Relaxed surfaces of InMoNbO7 (P21/m)

Miller indices refer to the conventional cell with roughly a = 9.9 Å, b = 3.7 Å, c = 7.5 Å, beta = 110.0°. A slab's termination, or an adsorbate's site, needn't be the most stable one. Unless it was free, the lattice is the bulk crystal's, which may come from another functional.

A (10-1) slab (4 In, 4 Mo, 4 Nb and 28 O atoms), relaxed in r2SCAN+rVV10:
40
Lattice="3.6491 0 0 0 10.2315 0 0 0 28.4225" pbc="T T F"
O 2.737 2.225 7.331
O 2.737 6.052 7.894
O 2.737 10.131 8.9
Mo 2.737 2.001 8.98
O 0.912 1.601 9.46
In 0.912 9.251 9.504
O 2.737 3.687 9.572
Nb 2.737 5.787 9.574
O 2.737 7.781 10.097
O 0.912 5.612 10.273
O 2.737 1.502 11.449
O 0.912 9.625 11.574
Nb 0.912 1.377 12.148
O 0.912 3.479 12.14
O 2.737 5.473 12.146
In 2.737 8.251 12.188
Mo 0.912 5.192 12.611
O 0.912 7.188 12.623
O 0.912 1.059 13.821
O 2.737 9.217 14.088
O 0.912 5.075 14.335
O 2.737 3.002 14.602
O 2.737 7.104 15.799
Mo 2.737 9.1 15.812
In 0.912 6.041 16.235
O 2.737 0.581 16.283
Nb 2.737 2.683 16.275
O 0.912 8.819 16.277
O 2.737 4.667 16.849
O 0.912 2.558 16.974
O 2.737 8.68 18.149
O 0.912 6.511 18.326
Nb 0.912 8.505 18.849
O 0.912 0.374 18.851
In 2.737 5.04 18.919
O 2.737 2.46 18.963
Mo 0.912 2.059 19.443
O 0.912 4.161 19.522
O 0.912 8.24 20.529
O 0.912 1.835 21.091

A (100) slab (4 In, 4 Mo, 4 Nb and 28 O atoms), relaxed in r2SCAN+rVV10:
40
Lattice="3.6491 0 0 0 7.3742 0 0 0 32.4884" pbc="T T F"
O 2.737 4.457 7.335
O 0.912 1.81 7.662
O 2.737 7.025 8.294
Nb 0.912 0.363 8.544
Mo 2.737 4.736 8.989
O 0.912 5.367 9.145
O 2.737 3.108 9.662
O 0.912 0.832 10.41
O 2.737 5.655 10.931
In 2.737 2.079 11.499
In 0.912 6.417 11.675
O 0.912 2.87 12.222
O 2.737 0.334 12.708
O 0.912 5.268 13.479
O 2.737 3.11 13.99
Mo 0.912 3.654 14.099
O 0.912 1.362 14.645
Nb 2.737 0.627 14.703
O 2.737 6.373 15.194
O 0.912 3.943 15.834
O 2.737 1.526 16.655
O 0.912 6.471 17.294
O 2.737 4.107 17.843
Nb 0.912 4.842 17.785
Mo 2.737 1.815 18.39
O 0.912 2.359 18.498
O 2.737 0.201 19.009
O 0.912 5.136 19.78
O 2.737 2.599 20.266
In 2.737 6.427 20.814
In 0.912 3.39 20.989
O 0.912 7.188 21.557
O 2.737 4.638 22.078
O 0.912 2.361 22.826
O 2.737 0.102 23.344
Mo 0.912 0.734 23.499
Nb 2.737 5.106 23.944
O 0.912 5.819 24.195
O 2.737 3.659 24.826
O 0.912 1.013 25.153

A (10-1) slab (6 In, 6 Mo, 6 Nb and 42 O atoms), relaxed in r2SCAN+rVV10 with the first 24 atoms held:
60
Lattice="3.6491 0 0 0 10.2315 0 0 0 35.1202" pbc="T T F"
O 0.912 1.064 13.825
O 2.737 9.241 14.088
O 0.912 5.051 14.335
O 2.737 2.996 14.597
O 2.737 7.115 15.77
Mo 2.737 9.117 15.814
In 0.912 6.065 16.204
O 2.737 0.595 16.278
Nb 2.737 2.71 16.275
O 0.912 8.83 16.273
O 2.737 4.668 16.844
O 0.912 2.514 16.977
O 2.737 8.692 18.144
O 0.912 6.538 18.276
O 0.912 0.38 18.842
O 2.737 2.376 18.847
Nb 0.912 8.496 18.845
In 2.737 5.141 18.916
Mo 0.912 2.089 19.307
O 0.912 4.092 19.35
O 0.912 8.21 20.523
O 2.737 6.155 20.785
O 0.912 1.966 21.033
O 2.737 10.142 21.295
O 2.737 2.216 7.339
O 2.737 6.054 7.901
O 2.737 10.125 8.911
Mo 2.737 1.996 8.988
O 0.912 1.596 9.468
In 0.912 9.244 9.515
O 2.737 3.684 9.575
Nb 2.737 5.784 9.581
O 2.737 7.775 10.111
O 0.912 5.61 10.281
O 2.737 1.499 11.452
O 0.912 9.617 11.585
O 0.912 3.473 12.135
O 2.737 5.468 12.149
Nb 0.912 1.37 12.151
In 2.737 8.244 12.205
Mo 0.912 5.183 12.611
O 0.912 7.18 12.642
O 2.737 4.026 22.479
Mo 2.737 6.023 22.509
In 0.912 2.962 22.915
O 0.912 5.739 22.971
O 2.737 7.733 22.985
Nb 2.737 9.837 22.97
O 2.737 1.589 23.536
O 0.912 9.707 23.668
O 2.737 5.596 24.84
O 0.912 3.431 25.009
Nb 0.912 5.422 25.54
O 0.912 7.522 25.545
In 2.737 1.963 25.605
O 2.737 9.61 25.652
Mo 0.912 9.21 26.132
O 0.912 1.082 26.209
O 0.912 5.152 27.219
O 0.912 8.99 27.781
